Relaxed structures from a DFT study of Al(CH3)3 adsorbed on Al-terminated θ-CuAl2(001) precovered with 1.6 hfac per nm²

They can include metastable forms and reference structures, such as a clean host or a free molecule. Learned potentials proposed many of the starting structures, and made any amorphous part.

A slab (Al81C18Cu30F18H12O6), relaxed in rev-vdW-DF2 with the first 60 atoms held:
165
Lattice="13.5152 0 0 0 13.5152 0 0 0 27.5" pbc="T T F"
Al 2.275 0.068 6
Al 5.474 0.428 6
Al 13.447 2.275 6
Al 3.131 2.635 6
Al 7.681 2.771 6
Al 10.88 3.131 6
Al 5.338 4.978 6
Al 8.537 5.338 6
Al 13.087 5.474 6
Al 2.771 5.834 6
Al 10.744 7.681 6
Al 0.428 8.041 6
Al 4.978 8.177 6
Al 8.177 8.537 6
Al 2.635 10.384 6
Al 5.834 10.744 6
Al 10.384 10.88 6
Al 0.068 11.24 6
Al 8.041 13.087 6
Al 11.24 13.447 6
Cu 0 0 7.218
Cu 9.461 1.352 7.218
Cu 5.406 2.703 7.218
Cu 1.352 4.055 7.218
Cu 10.812 5.406 7.218
Cu 6.758 6.758 7.218
Cu 2.703 8.109 7.218
Cu 12.164 9.461 7.218
Cu 8.109 10.812 7.218
Cu 4.055 12.164 7.218
Al 3.987 0.924 8.435
Al 7.186 1.284 8.435
Al 11.736 1.419 8.435
Al 1.419 1.779 8.435
Al 9.393 3.627 8.435
Al 12.591 3.987 8.435
Al 3.627 4.122 8.435
Al 6.826 4.482 8.435
Al 1.284 6.33 8.435
Al 4.482 6.69 8.435
Al 9.033 6.826 8.435
Al 12.232 7.186 8.435
Al 6.69 9.033 8.435
Al 9.889 9.393 8.435
Al 0.924 9.529 8.435
Al 4.122 9.889 8.435
Al 12.096 11.736 8.435
Al 1.779 12.096 8.435
Al 6.33 12.232 8.435
Al 9.529 12.591 8.435
Cu 0 0 9.653
Cu 9.461 1.352 9.653
Cu 5.406 2.703 9.653
Cu 1.352 4.055 9.653
Cu 10.812 5.406 9.653
Cu 6.758 6.758 9.653
Cu 2.703 8.109 9.653
Cu 12.164 9.461 9.653
Cu 8.109 10.812 9.653
Cu 4.055 12.164 9.653
Al 8.504 5.254 10.729
Al 13.154 5.579 10.738
Al 5.47 0.416 10.843
Al 3.127 2.619 10.792
Al 7.654 2.706 10.843
Al 10.97 3.069 10.801
Al 2.805 5.867 10.772
Al 10.658 7.72 10.839
Al 4.98 8.219 10.76
Al 2.577 10.427 10.764
Al 11.225 13.428 10.846
Al 2.229 0.043 10.928
Al 5.278 4.961 10.854
Al 0.466 8.137 10.911
Al 5.869 10.744 10.883
Al 10.392 10.855 10.873
Al 13.51 11.238 10.925
Al 8.087 13.04 10.891
Al 0.052 2.204 10.963
Al 8.078 8.544 10.977
Cu 8.164 10.766 12.029
Cu 13.423 13.463 12.035
Cu 1.376 4.112 12.112
Cu 10.84 5.399 12.139
Cu 6.657 6.753 12.145
Cu 2.705 8.207 12.06
Cu 9.491 1.302 12.159
Cu 12.17 9.409 12.19
Cu 4.037 12.144 12.163
Cu 5.301 2.67 12.296
Al 12.595 3.883 12.937
Al 7.199 1.118 13.023
Al 9.32 3.623 13.029
Al 6.895 4.493 13.048
Al 8.941 6.679 13.041
Al 12.432 7.042 12.991
Al 4.148 9.921 13.107
Al 1.881 6.179 13.249
Al 6.402 12.176 13.233
Al 3.995 0.697 13.345
Al 1.707 11.903 13.258
Al 4.647 7.309 13.36
Al 10.073 9.665 13.405
Al 11.503 0.953 13.489
Al 3.092 3.206 13.513
Al 0.872 9.409 13.453
Al 9.407 12.45 13.508
Al 12.274 11.727 13.575
Al 1.217 1.234 13.739
Al 6.814 9.427 13.829
O 9.35 8.058 14.14
O 12.188 2.614 14.179
O 0.408 6.736 14.191
O 3.255 6.517 14.548
O 6.926 11.176 14.728
O 1.219 13.067 14.665
Al 5.273 2.433 14.88
C 13.209 1.839 14.987
C 0.581 7.946 15.028
C 8.41 8.864 15.007
F 11.754 7.548 15.149
C 8.318 11.482 15.1
C 12.522 0.5 15.23
C 9.143 10.195 15.171
C 13.377 12.748 15.151
H 4.245 13.05 15.22
C 4.474 0.571 15.54
C 3.609 3.686 15.533
H 2.574 4.074 15.547
H 4.244 4.557 15.735
C 2.943 7.278 15.667
F 0.27 3.989 15.858
C 1.781 7.919 15.877
C 12.865 7.908 15.924
H 7.602 2.539 16.041
F 7.912 6.759 16.018
H 9.84 10.208 16.023
H 11.863 0.485 16.113
F 5.254 7.139 16.064
H 5.374 0.413 16.159
H 3.629 0.858 16.185
C 13.462 2.69 16.206
C 6.625 3.023 16.186
H 6.786 4.113 16.165
C 8.285 8.057 16.279
F 7.611 13.418 16.311
H 3.609 3.031 16.421
F 0.911 11.031 16.437
C 8.28 12.224 16.414
F 12.567 9.074 16.5
C 0.072 12.112 16.506
C 4.044 7.303 16.692
H 1.713 8.509 16.795
F 9.543 12.524 16.824
F 0.995 2.21 16.924
F 12.928 6.97 16.893
F 12.406 2.79 17.049
F 9.447 7.966 16.983
F 12.41 11.693 17.033
F 7.362 8.596 17.105
H 6.267 2.759 17.196
F 4.086 8.451 17.388
F 7.682 11.546 17.425
F 0.635 12.952 17.418
F 3.949 6.287 17.588

A slab (Al81C18Cu30F18H12O6), relaxed in rev-vdW-DF2 with the first 60 atoms held:
165
Lattice="13.5152 0 0 0 13.5152 0 0 0 27.5" pbc="T T F"
Al 2.275 0.068 6
Al 5.474 0.428 6
Al 13.447 2.275 6
Al 3.131 2.635 6
Al 7.681 2.771 6
Al 10.88 3.131 6
Al 5.338 4.978 6
Al 8.537 5.338 6
Al 13.087 5.474 6
Al 2.771 5.834 6
Al 10.744 7.681 6
Al 0.428 8.041 6
Al 4.978 8.177 6
Al 8.177 8.537 6
Al 2.635 10.384 6
Al 5.834 10.744 6
Al 10.384 10.88 6
Al 0.068 11.24 6
Al 8.041 13.087 6
Al 11.24 13.447 6
Cu 0 0 7.218
Cu 9.461 1.352 7.218
Cu 5.406 2.703 7.218
Cu 1.352 4.055 7.218
Cu 10.812 5.406 7.218
Cu 6.758 6.758 7.218
Cu 2.703 8.109 7.218
Cu 12.164 9.461 7.218
Cu 8.109 10.812 7.218
Cu 4.055 12.164 7.218
Al 3.987 0.924 8.435
Al 7.186 1.284 8.435
Al 11.736 1.419 8.435
Al 1.419 1.779 8.435
Al 9.393 3.627 8.435
Al 12.591 3.987 8.435
Al 3.627 4.122 8.435
Al 6.826 4.482 8.435
Al 1.284 6.33 8.435
Al 4.482 6.69 8.435
Al 9.033 6.826 8.435
Al 12.232 7.186 8.435
Al 6.69 9.033 8.435
Al 9.889 9.393 8.435
Al 0.924 9.529 8.435
Al 4.122 9.889 8.435
Al 12.096 11.736 8.435
Al 1.779 12.096 8.435
Al 6.33 12.232 8.435
Al 9.529 12.591 8.435
Cu 0 0 9.653
Cu 9.461 1.352 9.653
Cu 5.406 2.703 9.653
Cu 1.352 4.055 9.653
Cu 10.812 5.406 9.653
Cu 6.758 6.758 9.653
Cu 2.703 8.109 9.653
Cu 12.164 9.461 9.653
Cu 8.109 10.812 9.653
Cu 4.055 12.164 9.653
Al 8 13.13 10.749
Al 5.465 0.434 10.805
Al 3.1 2.669 10.826
Al 7.664 2.809 10.767
Al 10.898 3.132 10.817
Al 5.274 5.003 10.798
Al 8.527 5.339 10.85
Al 4.965 8.195 10.791
Al 8.253 8.504 10.811
Al 2.579 10.412 10.77
Al 10.44 11.005 10.807
Al 0.031 11.263 10.845
Al 2.254 0.068 10.867
Al 13.454 2.264 10.862
Al 13.096 5.451 10.873
Al 2.743 5.837 10.932
Al 10.806 7.647 10.917
Al 0.409 8.023 10.851
Al 5.825 10.757 10.852
Al 11.271 0.082 11.019
Cu 13.511 13.494 12.032
Cu 5.329 2.675 12.066
Cu 10.811 5.392 12.105
Cu 6.721 6.78 12.143
Cu 2.665 8.114 12.129
Cu 12.158 9.466 12.141
Cu 9.462 1.463 12.152
Cu 1.373 4.047 12.175
Cu 8.15 10.85 12.176
Cu 4.051 12.184 12.16
Al 3.869 0.927 13.036
Al 6.586 9.149 13.022
Al 9.859 9.283 12.991
Al 9.114 3.732 13.148
Al 12.447 3.779 13.074
Al 1.006 9.714 13.061
Al 6.423 12.508 13.066
Al 9.431 12.737 13.096
Al 7.231 1.556 13.232
Al 6.37 4.537 13.245
Al 1.162 6.363 13.179
Al 3.996 9.988 13.159
Al 1.365 1.762 13.282
Al 8.855 6.519 13.311
Al 12.193 7.189 13.391
Al 4.601 7.329 13.395
Al 12.402 11.594 13.392
Al 1.754 12.318 13.485
Al 3.518 3.603 13.589
Al 12.205 1.282 13.897
O 10.801 12.271 14.189
O 4.82 4.765 14.333
O 9.606 7.903 14.305
O 9.021 5.159 14.613
O 0.421 1.157 14.773
C 4.39 6.014 14.974
C 10.864 7.532 15.02
C 11.629 13.2 15.05
C 0.736 13.287 15.121
O 2.607 3.566 15.174
C 12.962 12.459 15.181
H 5.422 1.68 15.383
F 10.941 9.889 15.373
H 4.666 11.922 15.401
C 3.008 5.907 15.539
C 9.919 5.27 15.644
C 2.318 4.741 15.71
F 6.646 6.294 15.74
F 9.903 2.929 15.822
C 10.754 6.302 15.831
F 0.005 4.175 15.928
C 11.165 8.678 15.973
H 12.981 11.73 16.006
F 9.535 0.203 16.067
C 5.339 6.291 16.141
H 2.648 6.795 16.062
F 2.697 0.502 16.301
H 6.181 11.741 16.313
C 10.837 13.366 16.327
F 12.46 8.653 16.374
C 5.094 11.906 16.422
C 1.467 13.324 16.438
C 5.566 1.7 16.481
C 9.849 4.088 16.567
C 1.079 4.694 16.596
H 6.658 1.688 16.657
H 11.434 6.241 16.683
F 5.08 7.511 16.676
H 5.184 2.667 16.844
H 4.676 11.028 16.939
F 1.792 12.079 16.857
F 0.708 5.916 17.048
F 11.38 0.816 17.102
F 5.254 5.379 17.136
F 10.401 8.681 17.092
F 10.768 12.237 17.083
F 8.675 4.042 17.239
Al 4.727 0.119 17.325
F 0.83 0.431 17.443
F 10.849 4.05 17.459
F 1.296 3.901 17.663
C 4.062 0.19 19.166
H 3.522 1.129 19.369
H 3.384 12.871 19.404
H 4.895 0.14 19.887

A slab (Al81C18Cu30F18H12O6), relaxed in rev-vdW-DF2 with the first 60 atoms held:
165
Lattice="13.5152 0 0 0 13.5152 0 0 0 30" pbc="T T F"
Al 2.275 0.068 6
Al 5.474 0.428 6
Al 13.447 2.275 6
Al 3.131 2.635 6
Al 7.681 2.771 6
Al 10.88 3.131 6
Al 5.338 4.978 6
Al 8.537 5.338 6
Al 13.087 5.474 6
Al 2.771 5.834 6
Al 10.744 7.681 6
Al 0.428 8.041 6
Al 4.978 8.177 6
Al 8.177 8.537 6
Al 2.635 10.384 6
Al 5.834 10.744 6
Al 10.384 10.88 6
Al 0.068 11.24 6
Al 8.041 13.087 6
Al 11.24 13.447 6
Cu 0 0 7.218
Cu 9.461 1.352 7.218
Cu 5.406 2.703 7.218
Cu 1.352 4.055 7.218
Cu 10.812 5.406 7.218
Cu 6.758 6.758 7.218
Cu 2.703 8.109 7.218
Cu 12.164 9.461 7.218
Cu 8.109 10.812 7.218
Cu 4.055 12.164 7.218
Al 3.987 0.924 8.435
Al 7.186 1.284 8.435
Al 11.736 1.419 8.435
Al 1.419 1.779 8.435
Al 9.393 3.627 8.435
Al 12.591 3.987 8.435
Al 3.627 4.122 8.435
Al 6.826 4.482 8.435
Al 1.284 6.33 8.435
Al 4.482 6.69 8.435
Al 9.033 6.826 8.435
Al 12.232 7.186 8.435
Al 6.69 9.033 8.435
Al 9.889 9.393 8.435
Al 0.924 9.529 8.435
Al 4.122 9.889 8.435
Al 12.096 11.736 8.435
Al 1.779 12.096 8.435
Al 6.33 12.232 8.435
Al 9.529 12.591 8.435
Cu 0 0 9.653
Cu 9.461 1.352 9.653
Cu 5.406 2.703 9.653
Cu 1.352 4.055 9.653
Cu 10.812 5.406 9.653
Cu 6.758 6.758 9.653
Cu 2.703 8.109 9.653
Cu 12.164 9.461 9.653
Cu 8.109 10.812 9.653
Cu 4.055 12.164 9.653
Al 5.458 0.436 10.814
Al 3.099 2.666 10.829
Al 7.664 2.81 10.768
Al 10.897 3.132 10.813
Al 5.272 5.004 10.795
Al 8.527 5.339 10.85
Al 4.965 8.196 10.792
Al 8.256 8.505 10.809
Al 2.58 10.413 10.773
Al 10.443 11.005 10.804
Al 0.032 11.262 10.848
Al 7.998 13.13 10.753
Al 2.257 0.065 10.877
Al 13.454 2.262 10.864
Al 13.097 5.453 10.875
Al 2.741 5.837 10.933
Al 10.809 7.646 10.919
Al 0.411 8.024 10.852
Al 5.824 10.757 10.852
Al 11.27 0.083 11.018
Cu 13.509 13.491 12.029
Cu 9.459 1.462 12.15
Cu 5.324 2.676 12.07
Cu 10.812 5.39 12.104
Cu 6.723 6.784 12.143
Cu 2.668 8.113 12.128
Cu 12.159 9.462 12.14
Cu 1.367 4.044 12.173
Cu 8.154 10.852 12.173
Cu 4.051 12.186 12.17
Al 6.592 9.153 13.02
Al 9.862 9.284 12.993
Al 3.883 0.925 13.067
Al 12.441 3.776 13.072
Al 1.004 9.705 13.063
Al 6.42 12.505 13.068
Al 9.439 12.736 13.093
Al 7.232 1.56 13.224
Al 9.114 3.732 13.151
Al 6.364 4.545 13.24
Al 1.172 6.361 13.188
Al 3.992 9.988 13.158
Al 1.37 1.751 13.283
Al 8.854 6.52 13.31
Al 12.197 7.184 13.393
Al 4.608 7.337 13.394
Al 12.404 11.587 13.397
Al 1.752 12.309 13.488
Al 3.502 3.603 13.589
Al 12.211 1.282 13.906
O 10.805 12.267 14.186
O 4.806 4.768 14.321
O 9.607 7.902 14.302
O 9.016 5.162 14.613
O 0.421 1.153 14.767
C 4.378 6.019 14.963
C 10.866 7.53 15.018
C 11.635 13.196 15.048
C 0.74 13.281 15.113
O 2.587 3.584 15.174
C 12.969 12.456 15.18
F 10.938 9.889 15.368
C 2.986 5.927 15.511
C 9.914 5.273 15.646
C 2.297 4.761 15.698
F 6.628 6.287 15.75
F 9.906 2.932 15.82
C 10.751 6.303 15.831
F 13.505 4.182 15.932
H 2.629 6.821 16.023
C 11.166 8.678 15.97
H 12.99 11.733 16.009
F 9.538 0.196 16.056
C 5.319 6.264 16.143
F 2.667 0.514 16.302
C 10.841 13.362 16.324
F 12.462 8.657 16.366
C 1.513 13.311 16.415
C 9.844 4.09 16.568
C 1.059 4.725 16.586
H 11.431 6.241 16.684
F 5.051 7.463 16.719
F 1.866 12.041 16.774
F 0.679 5.958 17.006
F 11.378 0.816 17.096
F 5.231 5.313 17.101
F 10.405 8.682 17.089
F 10.773 12.235 17.081
F 8.669 4.038 17.235
F 0.825 0.327 17.454
F 10.842 4.056 17.462
F 1.284 3.965 17.673
H 6.197 6.046 19.594
H 5.098 9.52 20.133
C 6.414 6.358 20.631
H 7.288 7.025 20.574
H 3.429 9.318 20.723
C 4.489 9.139 20.967
H 6.711 5.45 21.177
Al 4.84 7.254 21.394
H 4.708 9.776 21.841
H 2.952 5.597 21.891
C 3.579 6.254 22.52
H 2.894 6.901 23.087
H 4.092 5.59 23.234

A slab (Al81C18Cu30F18H12O6), relaxed in rev-vdW-DF2 with the first 60 atoms held:
165
Lattice="13.5152 0 0 0 13.5152 0 0 0 30" pbc="T T F"
Al 2.275 0.068 6
Al 5.474 0.428 6
Al 13.447 2.275 6
Al 3.131 2.635 6
Al 7.681 2.771 6
Al 10.88 3.131 6
Al 5.338 4.978 6
Al 8.537 5.338 6
Al 13.087 5.474 6
Al 2.771 5.834 6
Al 10.744 7.681 6
Al 0.428 8.041 6
Al 4.978 8.177 6
Al 8.177 8.537 6
Al 2.635 10.384 6
Al 5.834 10.744 6
Al 10.384 10.88 6
Al 0.068 11.24 6
Al 8.041 13.087 6
Al 11.24 13.447 6
Cu 0 0 7.218
Cu 9.461 1.352 7.218
Cu 5.406 2.703 7.218
Cu 1.352 4.055 7.218
Cu 10.812 5.406 7.218
Cu 6.758 6.758 7.218
Cu 2.703 8.109 7.218
Cu 12.164 9.461 7.218
Cu 8.109 10.812 7.218
Cu 4.055 12.164 7.218
Al 3.987 0.924 8.435
Al 7.186 1.284 8.435
Al 11.736 1.419 8.435
Al 1.419 1.779 8.435
Al 9.393 3.627 8.435
Al 12.591 3.987 8.435
Al 3.627 4.122 8.435
Al 6.826 4.482 8.435
Al 1.284 6.33 8.435
Al 4.482 6.69 8.435
Al 9.033 6.826 8.435
Al 12.232 7.186 8.435
Al 6.69 9.033 8.435
Al 9.889 9.393 8.435
Al 0.924 9.529 8.435
Al 4.122 9.889 8.435
Al 12.096 11.736 8.435
Al 1.779 12.096 8.435
Al 6.33 12.232 8.435
Al 9.529 12.591 8.435
Cu 0 0 9.653
Cu 9.461 1.352 9.653
Cu 5.406 2.703 9.653
Cu 1.352 4.055 9.653
Cu 10.812 5.406 9.653
Cu 6.758 6.758 9.653
Cu 2.703 8.109 9.653
Cu 12.164 9.461 9.653
Cu 8.109 10.812 9.653
Cu 4.055 12.164 9.653
Al 8.003 13.13 10.749
Al 5.458 0.435 10.799
Al 3.105 2.67 10.83
Al 7.664 2.811 10.767
Al 10.92 3.124 10.792
Al 5.267 5.006 10.789
Al 8.533 5.34 10.839
Al 0.407 8.012 10.84
Al 4.965 8.191 10.779
Al 8.264 8.498 10.802
Al 2.576 10.414 10.757
Al 5.83 10.759 10.839
Al 10.443 11.013 10.79
Al 0.025 11.264 10.841
Al 2.261 0.069 10.875
Al 13.477 2.254 10.872
Al 13.1 5.437 10.871
Al 2.732 5.832 10.929
Al 10.825 7.637 10.921
Al 11.285 0.087 11.015
Cu 0.007 13.484 12.029
Cu 9.471 1.459 12.143
Cu 5.335 2.671 12.071
Cu 10.824 5.385 12.101
Cu 6.728 6.778 12.138
Cu 2.665 8.106 12.123
Cu 12.159 9.461 12.138
Cu 1.372 4.036 12.175
Cu 8.156 10.854 12.173
Cu 4.058 12.178 12.16
Al 6.589 9.152 13.003
Al 9.861 9.278 12.984
Al 1.006 9.707 13.036
Al 3.897 0.914 13.058
Al 9.149 3.731 13.129
Al 12.435 3.764 13.063
Al 4.003 9.971 13.124
Al 6.424 12.513 13.053
Al 9.449 12.734 13.09
Al 7.254 1.556 13.214
Al 6.367 4.546 13.237
Al 1.169 6.358 13.176
Al 1.388 1.741 13.281
Al 8.871 6.513 13.293
Al 12.201 7.192 13.399
Al 4.609 7.311 13.373
Al 12.404 11.58 13.393
Al 1.761 12.306 13.48
Al 3.511 3.592 13.588
Al 12.228 1.27 13.9
O 10.812 12.265 14.188
O 4.814 4.755 14.326
O 9.605 7.898 14.294
O 9.008 5.153 14.598
O 0.435 1.144 14.764
C 4.382 6.011 14.959
C 10.857 7.527 15.018
C 11.648 13.192 15.049
C 0.754 13.269 15.109
O 2.594 3.571 15.17
C 12.98 12.446 15.175
F 10.92 9.885 15.381
C 2.994 5.914 15.513
C 9.899 5.268 15.638
C 2.302 4.749 15.693
F 6.635 6.297 15.732
F 9.919 2.927 15.815
C 10.736 6.297 15.828
F 13.51 4.168 15.918
H 2.634 6.808 16.025
C 11.148 8.673 15.977
H 13.003 11.719 16.002
F 9.56 0.201 16.07
C 5.328 6.273 16.132
F 2.677 0.511 16.299
C 10.862 13.359 16.329
F 12.441 8.652 16.379
C 1.534 13.294 16.408
C 9.82 4.085 16.558
C 1.061 4.712 16.576
H 11.41 6.233 16.686
F 5.057 7.478 16.693
F 1.904 12.022 16.748
F 0.677 5.943 16.997
F 11.411 0.807 17.101
F 5.248 5.337 17.104
F 10.381 8.668 17.092
F 10.79 12.23 17.084
F 8.625 4.018 17.189
F 0.844 0.285 17.46
F 10.79 4.065 17.483
F 1.281 3.949 17.663
H 6.031 12.26 19.003
H 4.262 12.388 19.098
C 5.196 12.599 19.641
H 5.3 0.179 19.711
H 3.507 9.895 21.117
Al 5.297 11.743 21.409
C 3.911 10.467 21.967
H 7.555 12.804 22.173
H 3.054 11.006 22.407
C 6.792 12.149 22.619
H 4.256 9.751 22.728
H 7.296 11.227 22.951
H 6.432 12.642 23.537

A slab (Al80C15Cu30F18H3O6), relaxed in rev-vdW-DF2 with the first 60 atoms held:
152
Lattice="13.5152 0 0 0 13.5152 0 0 0 27.5" pbc="T T F"
Al 2.275 0.068 6
Al 5.474 0.428 6
Al 13.447 2.275 6
Al 3.131 2.635 6
Al 7.681 2.771 6
Al 10.88 3.131 6
Al 5.338 4.978 6
Al 8.537 5.338 6
Al 13.087 5.474 6
Al 2.771 5.834 6
Al 10.744 7.681 6
Al 0.428 8.041 6
Al 4.978 8.177 6
Al 8.177 8.537 6
Al 2.635 10.384 6
Al 5.834 10.744 6
Al 10.384 10.88 6
Al 0.068 11.24 6
Al 8.041 13.087 6
Al 11.24 13.447 6
Cu 0 0 7.218
Cu 9.461 1.352 7.218
Cu 5.406 2.703 7.218
Cu 1.352 4.055 7.218
Cu 10.812 5.406 7.218
Cu 6.758 6.758 7.218
Cu 2.703 8.109 7.218
Cu 12.164 9.461 7.218
Cu 8.109 10.812 7.218
Cu 4.055 12.164 7.218
Al 3.987 0.924 8.435
Al 7.186 1.284 8.435
Al 11.736 1.419 8.435
Al 1.419 1.779 8.435
Al 9.393 3.627 8.435
Al 12.591 3.987 8.435
Al 3.627 4.122 8.435
Al 6.826 4.482 8.435
Al 1.284 6.33 8.435
Al 4.482 6.69 8.435
Al 9.033 6.826 8.435
Al 12.232 7.186 8.435
Al 6.69 9.033 8.435
Al 9.889 9.393 8.435
Al 0.924 9.529 8.435
Al 4.122 9.889 8.435
Al 12.096 11.736 8.435
Al 1.779 12.096 8.435
Al 6.33 12.232 8.435
Al 9.529 12.591 8.435
Cu 0 0 9.653
Cu 9.461 1.352 9.653
Cu 5.406 2.703 9.653
Cu 1.352 4.055 9.653
Cu 10.812 5.406 9.653
Cu 6.758 6.758 9.653
Cu 2.703 8.109 9.653
Cu 12.164 9.461 9.653
Cu 8.109 10.812 9.653
Cu 4.055 12.164 9.653
Al 7.707 2.845 10.691
Al 2.277 0.086 10.799
Al 3.135 2.604 10.769
Al 10.92 3.119 10.826
Al 13.1 5.504 10.8
Al 10.701 7.677 10.807
Al 0.415 8.064 10.835
Al 4.963 8.193 10.782
Al 8.207 8.529 10.763
Al 2.633 10.405 10.807
Al 7.985 13.102 10.811
Al 11.261 13.378 10.826
Al 5.493 0.461 10.892
Al 13.494 2.276 10.865
Al 5.353 4.989 10.853
Al 8.507 5.386 10.9
Al 2.833 5.856 10.901
Al 5.829 10.737 10.854
Al 10.372 10.827 10.891
Al 0.052 11.22 10.876
Cu 6.69 6.788 12.034
Cu 5.485 2.72 12.073
Cu 12.093 9.433 12.099
Cu 8.115 10.847 12.133
Cu 4.125 12.285 12.083
Cu 9.522 1.265 12.153
Cu 1.441 4.101 12.172
Cu 10.727 5.396 12.165
Cu 2.707 8.174 12.202
Cu 0.015 13.487 12.204
Al 9.192 3.577 12.963
Al 1.114 6.426 13.04
Al 1.916 12.052 13.032
Al 9.699 12.513 13.002
Al 7.281 1.435 13.072
Al 11.834 1.555 13.081
Al 1.641 1.755 13.07
Al 12.623 4.049 13.126
Al 3.776 4.109 13.084
Al 12.117 7.188 13.134
Al 6.89 8.969 13.104
Al 0.885 9.567 13.215
Al 4.257 10.073 13.209
Al 8.875 6.757 13.333
Al 6.33 12.091 13.268
Al 4.145 1.031 13.393
Al 6.668 4.669 13.373
Al 9.806 9.329 13.354
Al 12.501 11.572 13.426
Al 4.711 7.452 13.462
O 6.617 0.133 14.293
O 10.879 11.811 14.34
O 5.006 4.857 14.371
O 5.439 11.112 14.621
O 7.774 5.66 14.663
O 13.359 10.5 14.758
C 5.413 0.583 15.043
C 10.323 10.595 15.001
C 4.804 6.136 15.09
F 2.483 5.536 15.284
F 6.747 2.556 15.383
F 8.45 12.048 15.375
C 12.631 9.817 15.697
C 4.844 11.725 15.685
C 7.245 6.251 15.779
C 11.295 9.843 15.815
F 0.9 8.292 15.925
F 3.326 9.935 15.913
C 9.231 11.076 15.947
C 4.797 13.05 15.883
C 5.88 1.672 15.999
C 3.593 5.96 15.99
C 5.94 6.493 15.981
F 9.4 7.104 16.307
F 8.411 10.06 16.309
F 4.84 2.386 16.474
F 3.269 7.116 16.598
C 13.497 9.025 16.635
H 10.856 9.232 16.606
C 4.204 10.737 16.616
C 8.28 6.517 16.843
H 4.254 13.406 16.761
H 5.676 6.994 16.914
F 3.772 5.026 16.956
F 6.571 1.202 17.067
F 9.705 11.631 17.093
F 5.115 9.893 17.163
F 8.703 5.36 17.412
F 12.795 8.162 17.395
F 0.695 9.825 17.464
F 3.513 11.312 17.613
F 7.832 7.323 17.823
